Relaxed structures from a DFT study of Fe on Al's site in Al2O3 (R-3c)

They can include metastable forms and reference structures, such as a clean host or a free molecule. Learned potentials proposed many of the starting structures, and made any amorphous part.

A periodic cell (Al75FeO114, charge -1, net moment 4 μB), relaxed in HSE06:
190
Lattice="4.7596 10.9917 -4.3321 7.1393 -9.6178 -4.3321 -11.8989 -1.374 -4.3321" pbc="T T T"
Al -0.004 -0.002 -11.072
Al -0.007 -2.744 -10.586
Al -2.38 1.366 -10.587
Al 2.379 1.372 -10.59
O -3.111 -5.391 -9.752
O -0.916 -4.146 -9.781
O -3.104 -2.868 -9.768
O -0.728 -1.254 -9.765
O -3.31 -0.002 -9.765
O 1.462 0.001 -9.751
O 6.218 0.003 -9.751
O -0.717 1.275 -9.773
O 1.648 -2.858 -9.749
O 4.031 -1.258 -9.749
O 4.031 1.264 -9.749
O -3.109 2.857 -9.749
O 1.653 2.854 -9.747
O -0.925 4.12 -9.747
O -3.117 5.375 -9.744
Al -4.757 -5.496 -8.902
Al 0.001 -5.493 -8.907
Al -2.386 -1.379 -8.853
Al 2.379 -1.372 -8.901
Al 7.139 -1.374 -8.907
Al -4.761 2.747 -8.901
Al -0.003 2.745 -8.906
Al 4.758 2.749 -8.905
Al -2.394 6.862 -8.905
Al -4.759 -8.246 -8.424
Al -2.374 -4.126 -8.438
Al 2.377 -4.118 -8.419
Al -4.766 0 -8.437
Al -0.003 0.001 -8.433
Al 4.761 0.001 -8.424
Al 9.52 0 -8.431
Al -2.381 4.116 -8.418
Al 2.376 4.114 -8.425
Al -4.762 8.248 -8.421
O -1.589 -2.685 -7.674
O -3.912 -1.397 -7.675
O -1.643 -0.059 -7.651
O -3.834 -9.62 -7.585
O -6.412 -8.356 -7.585
O -1.652 -8.356 -7.581
O -4.032 -6.764 -7.58
O 0.726 -6.756 -7.579
O -6.218 -5.504 -7.585
O -1.459 -5.505 -7.587
O 3.302 -5.485 -7.571
O -4.032 -4.246 -7.587
O 0.733 -4.238 -7.58
O 5.492 -4.232 -7.581
O -6.417 -2.637 -7.583
O 3.118 -2.634 -7.587
O 7.869 -2.638 -7.588
O 0.938 -1.37 -7.588
O 5.683 -1.376 -7.588
O 10.443 -1.374 -7.592
O -6.419 -0.105 -7.587
O 3.116 -0.11 -7.581
O 7.867 -0.113 -7.593
O -4.041 1.496 -7.587
O 0.735 1.486 -7.586
O 5.488 1.491 -7.588
O 10.248 1.487 -7.592
O -1.458 2.748 -7.58
O 3.302 2.747 -7.582
O 8.06 2.748 -7.586
O -6.222 2.754 -7.581
O -4.037 4.017 -7.586
O 0.727 4.006 -7.58
O 5.486 4.013 -7.58
O -6.41 5.61 -7.587
O -1.659 5.603 -7.573
O 3.107 5.601 -7.581
O -3.84 6.872 -7.58
O 0.914 6.852 -7.551
O -6.41 8.133 -7.585
O -1.655 8.13 -7.578
O -4.028 9.731 -7.579
Al -4.746 -2.739 -6.751
Al -7.139 -6.874 -6.736
Al -2.383 -6.87 -6.738
Al 2.375 -6.86 -6.73
Al -0.015 -2.734 -6.741
Al 4.763 -2.746 -6.737
Al 9.52 -2.745 -6.743
Al -7.138 1.378 -6.738
Al -2.386 1.35 -6.735
Al 2.381 1.371 -6.738
Al 7.141 1.371 -6.742
Al -4.764 5.498 -6.736
Al -0.006 5.487 -6.731
Al 4.758 5.498 -6.739
Al -2.377 9.62 -6.739
Al 2.383 -9.61 -6.26
Al -4.765 -5.49 -6.254
Al -0.002 -5.488 -6.261
Al 4.763 -5.498 -6.257
Al -7.132 -1.373 -6.261
Al 2.378 -1.383 -6.253
Al 7.145 -1.37 -6.257
Al -9.521 2.748 -6.259
Al -0.005 2.741 -6.26
Al 4.761 2.749 -6.259
Al -4.75 2.751 -6.253
Al -2.381 6.873 -6.257
Al 2.372 6.87 -6.259
Al 7.137 6.868 -6.257
Fe -2.38 -1.403 -6.149
O 6.386 0.118 -5.45
O 4.033 -9.729 -5.418
O 1.647 -8.131 -5.406
O 6.413 -8.134 -5.418
O -0.922 -6.87 -5.416
O 3.839 -6.865 -5.408
O -3.112 -5.628 -5.411
O 1.651 -5.614 -5.411
O 6.414 -5.61 -5.416
O -5.536 -4.032 -5.419
O -0.73 -4.014 -5.416
O 4.046 -4.015 -5.411
O -3.396 -2.874 -5.373
O 1.511 -2.783 -5.419
O -8.065 -2.744 -5.411
O 6.221 -2.747 -5.417
O -10.244 -1.482 -5.405
O -5.49 -1.481 -5.418
O -0.546 -1.501 -5.373
O 4.034 -1.488 -5.416
O -7.87 0.112 -5.415
O 1.675 0.121 -5.41
O -3.172 0.267 -5.366
O -10.44 1.373 -5.416
O -5.701 1.39 -5.411
O -0.916 1.376 -5.415
O 3.842 1.38 -5.415
O -7.875 2.638 -5.415
O 1.652 2.638 -5.416
O 6.407 2.642 -5.42
O -3.105 2.695 -5.419
O -5.487 4.237 -5.416
O -0.724 4.236 -5.412
O 4.029 4.234 -5.417
O -3.305 5.51 -5.412
O 1.459 5.492 -5.408
O 6.214 5.494 -5.416
O -0.733 6.757 -5.411
O 4.029 6.758 -5.419
O 1.65 8.357 -5.419
O 6.415 8.352 -5.407
O 3.837 9.616 -5.417
Al 4.76 -8.244 -4.573
Al -2.379 -4.142 -4.566
Al 2.396 -4.133 -4.572
Al -9.518 0.001 -4.572
Al -4.771 0.015 -4.573
Al 0.016 0.007 -4.571
Al 4.761 -0.001 -4.577
Al -2.379 4.138 -4.573
Al 2.38 4.12 -4.573
Al 4.76 8.244 -4.573
Al 2.378 -6.874 -4.09
Al -4.767 -2.771 -4.094
Al 0.03 -2.736 -4.096
Al 4.764 -2.748 -4.089
Al -7.143 1.38 -4.093
Al -2.399 1.389 -4.092
Al 2.387 1.374 -4.093
Al 0.004 5.496 -4.091
Al 4.758 5.497 -4.092
O -1.649 -2.861 -3.258
O -4.033 -1.261 -3.256
O -1.452 0.001 -3.253
O 3.104 5.382 -3.257
O 3.109 -5.389 -3.248
O 0.928 -4.124 -3.245
O 3.119 -2.865 -3.238
O 0.754 -1.261 -3.212
O -6.222 0.004 -3.249
O 3.306 0.001 -3.247
O -4.044 1.281 -3.214
O 0.736 1.265 -3.248
O -1.651 2.864 -3.245
O 3.108 2.861 -3.249
O 0.921 4.119 -3.248
Al -2.378 -1.373 -2.421
Al 2.393 -1.375 -2.397
Al 0 2.745 -2.407
Al 0.006 -0.007 -1.927
